Relaxed structures from a DFT study of CNC(CH3)NCHO adsorbed on Ir(111)

They can include metastable forms and reference structures, such as a clean host or a free molecule. Learned potentials proposed many of the starting structures, and made any amorphous part.

A slab (C4H4Ir96N2O), relaxed in rev-vdW-DF2 with the first 64 atoms held:
107
Lattice="10.9144 0 0 -5.4572 9.4522 0 0 0 30" pbc="T T F"
Ir 1.364 0.788 6
Ir 4.093 0.788 6
Ir 6.822 0.788 6
Ir 9.55 0.788 6
Ir 0 3.151 6
Ir 2.729 3.151 6
Ir 5.457 3.151 6
Ir 8.186 3.151 6
Ir -1.364 5.514 6
Ir 1.364 5.514 6
Ir 4.093 5.514 6
Ir 6.822 5.514 6
Ir -2.729 7.877 6
Ir 0 7.877 6
Ir 2.729 7.877 6
Ir 5.457 7.877 6
Ir 0 0 8.228
Ir 2.729 0 8.228
Ir 5.457 0 8.228
Ir 8.186 0 8.228
Ir -1.364 2.363 8.228
Ir 1.364 2.363 8.228
Ir 4.093 2.363 8.228
Ir 6.822 2.363 8.228
Ir -2.729 4.726 8.228
Ir 0 4.726 8.228
Ir 2.729 4.726 8.228
Ir 5.457 4.726 8.228
Ir -4.093 7.089 8.228
Ir -1.364 7.089 8.228
Ir 1.364 7.089 8.228
Ir 4.093 7.089 8.228
Ir 0 1.575 10.456
Ir 2.729 1.575 10.456
Ir 5.457 1.575 10.456
Ir 8.186 1.575 10.456
Ir -1.364 3.938 10.456
Ir 1.364 3.938 10.456
Ir 4.093 3.938 10.456
Ir 6.822 3.938 10.456
Ir -2.729 6.301 10.456
Ir 0 6.301 10.456
Ir 2.729 6.301 10.456
Ir 5.457 6.301 10.456
Ir -4.093 8.665 10.456
Ir -1.364 8.665 10.456
Ir 1.364 8.665 10.456
Ir 4.093 8.665 10.456
Ir 1.364 0.788 12.684
Ir 4.093 0.788 12.684
Ir 6.822 0.788 12.684
Ir 9.55 0.788 12.684
Ir 0 3.151 12.684
Ir 2.729 3.151 12.684
Ir 5.457 3.151 12.684
Ir 8.186 3.151 12.684
Ir -1.364 5.514 12.684
Ir 1.364 5.514 12.684
Ir 4.093 5.514 12.684
Ir 6.822 5.514 12.684
Ir -2.729 7.877 12.684
Ir 0 7.877 12.684
Ir 2.729 7.877 12.684
Ir 5.457 7.877 12.684
Ir 2.738 0.015 14.885
Ir 5.465 0.019 14.918
Ir 8.176 0.006 14.888
Ir 4.122 2.342 14.938
Ir 1.372 2.358 14.895
Ir 6.825 2.357 14.943
Ir 9.549 2.358 14.892
Ir 0.001 4.729 14.887
Ir 2.736 4.721 14.899
Ir 5.467 4.713 14.905
Ir 8.177 4.718 14.919
Ir -4.088 7.087 14.889
Ir -1.35 7.094 14.894
Ir 1.364 7.099 14.895
Ir 4.094 7.089 14.887
Ir 5.458 9.448 14.899
Ir 0.016 1.569 17.081
Ir 2.693 1.584 17.083
Ir 8.267 1.564 17.076
Ir -1.334 3.925 17.072
Ir 1.373 3.93 17.078
Ir 4.073 3.948 17.066
Ir 6.833 3.964 17.119
Ir 0.009 6.247 17.068
Ir -2.718 6.311 17.067
Ir 2.746 6.29 17.08
Ir 5.457 6.322 17.067
Ir -1.425 8.617 17.129
Ir -4.084 8.652 17.076
Ir 4.103 8.657 17.083
Ir 1.439 8.602 17.155
Ir 5.482 1.613 17.351
C -0.016 9.198 18.39
O 6.728 4.094 19.211
N 5.746 2.016 19.401
N -0.062 9.219 19.74
C 6.265 3.143 19.895
C 5.539 0.935 20.275
H 6.319 3.261 20.986
C 5.52 1.099 21.762
H 4.817 1.885 22.073
H 5.215 0.145 22.203
H 6.516 1.358 22.151

A slab (C4H4Ir96N2O), relaxed in rev-vdW-DF2 with the first 64 atoms held:
107
Lattice="10.9144 0 0 -5.4572 9.4522 0 0 0 30" pbc="T T F"
Ir 1.364 0.788 6
Ir 4.093 0.788 6
Ir 6.822 0.788 6
Ir 9.55 0.788 6
Ir 0 3.151 6
Ir 2.729 3.151 6
Ir 5.457 3.151 6
Ir 8.186 3.151 6
Ir -1.364 5.514 6
Ir 1.364 5.514 6
Ir 4.093 5.514 6
Ir 6.822 5.514 6
Ir -2.729 7.877 6
Ir 0 7.877 6
Ir 2.729 7.877 6
Ir 5.457 7.877 6
Ir 0 0 8.228
Ir 2.729 0 8.228
Ir 5.457 0 8.228
Ir 8.186 0 8.228
Ir -1.364 2.363 8.228
Ir 1.364 2.363 8.228
Ir 4.093 2.363 8.228
Ir 6.822 2.363 8.228
Ir -2.729 4.726 8.228
Ir 0 4.726 8.228
Ir 2.729 4.726 8.228
Ir 5.457 4.726 8.228
Ir -4.093 7.089 8.228
Ir -1.364 7.089 8.228
Ir 1.364 7.089 8.228
Ir 4.093 7.089 8.228
Ir 0 1.575 10.456
Ir 2.729 1.575 10.456
Ir 5.457 1.575 10.456
Ir 8.186 1.575 10.456
Ir -1.364 3.938 10.456
Ir 1.364 3.938 10.456
Ir 4.093 3.938 10.456
Ir 6.822 3.938 10.456
Ir -2.729 6.301 10.456
Ir 0 6.301 10.456
Ir 2.729 6.301 10.456
Ir 5.457 6.301 10.456
Ir -4.093 8.665 10.456
Ir -1.364 8.665 10.456
Ir 1.364 8.665 10.456
Ir 4.093 8.665 10.456
Ir 1.364 0.788 12.684
Ir 4.093 0.788 12.684
Ir 6.822 0.788 12.684
Ir 9.55 0.788 12.684
Ir 0 3.151 12.684
Ir 2.729 3.151 12.684
Ir 5.457 3.151 12.684
Ir 8.186 3.151 12.684
Ir -1.364 5.514 12.684
Ir 1.364 5.514 12.684
Ir 4.093 5.514 12.684
Ir 6.822 5.514 12.684
Ir -2.729 7.877 12.684
Ir 0 7.877 12.684
Ir 2.729 7.877 12.684
Ir 5.457 7.877 12.684
Ir 5.458 0.001 14.897
Ir 8.184 0.001 14.879
Ir 1.386 2.341 14.923
Ir -1.352 2.355 14.896
Ir 4.095 2.356 14.913
Ir 6.828 2.366 14.89
Ir -2.727 4.734 14.892
Ir 0.006 4.723 14.886
Ir 2.74 4.726 14.898
Ir 5.465 4.723 14.871
Ir -4.091 7.114 14.947
Ir -1.368 7.093 14.892
Ir 1.376 7.09 14.896
Ir 4.108 7.095 14.898
Ir -5.446 9.436 14.933
Ir -2.729 9.448 14.928
Ir -0.017 1.629 17.078
Ir 2.763 1.585 17.119
Ir 5.505 1.576 17.068
Ir 8.206 1.564 17.073
Ir -1.354 3.939 17.075
Ir 1.373 3.947 17.073
Ir 6.831 3.942 17.069
Ir 4.125 3.962 17.061
Ir -2.666 6.272 17.088
Ir 0.017 6.295 17.077
Ir 2.702 6.276 17.077
Ir -1.315 8.636 17.068
Ir 1.386 8.662 17.072
Ir 5.488 6.25 17.152
Ir 4.06 8.682 17.181
Ir -4.049 8.695 17.387
C 5.262 7.722 18.452
O 2.953 1.561 19.209
N -3.801 9.116 19.422
N 5.332 7.706 19.797
C 2.379 0.679 19.903
C -4.627 8.406 20.315
H 2.47 0.788 20.992
C -4.445 8.47 21.797
H -3.408 8.245 22.087
H 0.754 0.012 22.195
H 5.799 7.734 22.253

A slab (C4H4Ir96N2O), relaxed in rev-vdW-DF2 with the first 64 atoms held:
107
Lattice="10.9144 0 0 -5.4572 9.4522 0 0 0 30" pbc="T T F"
Ir 1.364 0.788 6
Ir 4.093 0.788 6
Ir 6.822 0.788 6
Ir 9.55 0.788 6
Ir 0 3.151 6
Ir 2.729 3.151 6
Ir 5.457 3.151 6
Ir 8.186 3.151 6
Ir -1.364 5.514 6
Ir 1.364 5.514 6
Ir 4.093 5.514 6
Ir 6.822 5.514 6
Ir -2.729 7.877 6
Ir 0 7.877 6
Ir 2.729 7.877 6
Ir 5.457 7.877 6
Ir 0 0 8.228
Ir 2.729 0 8.228
Ir 5.457 0 8.228
Ir 8.186 0 8.228
Ir -1.364 2.363 8.228
Ir 1.364 2.363 8.228
Ir 4.093 2.363 8.228
Ir 6.822 2.363 8.228
Ir -2.729 4.726 8.228
Ir 0 4.726 8.228
Ir 2.729 4.726 8.228
Ir 5.457 4.726 8.228
Ir -4.093 7.089 8.228
Ir -1.364 7.089 8.228
Ir 1.364 7.089 8.228
Ir 4.093 7.089 8.228
Ir 0 1.575 10.456
Ir 2.729 1.575 10.456
Ir 5.457 1.575 10.456
Ir 8.186 1.575 10.456
Ir -1.364 3.938 10.456
Ir 1.364 3.938 10.456
Ir 4.093 3.938 10.456
Ir 6.822 3.938 10.456
Ir -2.729 6.301 10.456
Ir 0 6.301 10.456
Ir 2.729 6.301 10.456
Ir 5.457 6.301 10.456
Ir -4.093 8.665 10.456
Ir -1.364 8.665 10.456
Ir 1.364 8.665 10.456
Ir 4.093 8.665 10.456
Ir 1.364 0.788 12.684
Ir 4.093 0.788 12.684
Ir 6.822 0.788 12.684
Ir 9.55 0.788 12.684
Ir 0 3.151 12.684
Ir 2.729 3.151 12.684
Ir 5.457 3.151 12.684
Ir 8.186 3.151 12.684
Ir -1.364 5.514 12.684
Ir 1.364 5.514 12.684
Ir 4.093 5.514 12.684
Ir 6.822 5.514 12.684
Ir -2.729 7.877 12.684
Ir 0 7.877 12.684
Ir 2.729 7.877 12.684
Ir 5.457 7.877 12.684
Ir 9.528 2.346 14.935
Ir 1.358 2.362 14.893
Ir 4.099 2.36 14.887
Ir 6.836 2.357 14.919
Ir -2.712 4.738 14.921
Ir -0.008 4.714 14.877
Ir 2.732 4.725 14.887
Ir 5.472 4.728 14.898
Ir -4.07 7.087 14.908
Ir -1.363 7.088 14.884
Ir 1.368 7.098 14.92
Ir 4.099 7.084 14.898
Ir -2.741 9.447 14.873
Ir 0.013 9.436 14.917
Ir 2.723 9.442 14.93
Ir 5.454 9.447 14.897
Ir 0.025 1.569 17.08
Ir 2.735 1.579 17.072
Ir 5.426 1.617 17.06
Ir -1.345 3.902 17.081
Ir 1.382 3.922 17.079
Ir 4.108 3.941 17.075
Ir 6.841 3.964 17.088
Ir 0.099 6.229 17.101
Ir 2.774 6.276 17.076
Ir 5.503 6.289 17.087
Ir 4.136 8.626 17.074
Ir -4.115 8.683 17.075
Ir -1.382 8.745 17.095
Ir 8.191 1.548 17.155
Ir -2.683 6.308 17.236
Ir 1.35 8.658 17.17
C -1.119 7.207 18.371
O 8.026 1.23 19.253
N 1.145 8.832 19.252
N -0.729 7.375 19.642
C 7.324 0.358 19.836
C 0.274 8.082 20.08
H 7.294 0.446 20.93
C 0.496 8.069 21.569
H 1.543 7.85 21.822
H -0.149 7.296 21.997
H 0.225 9.031 22.032
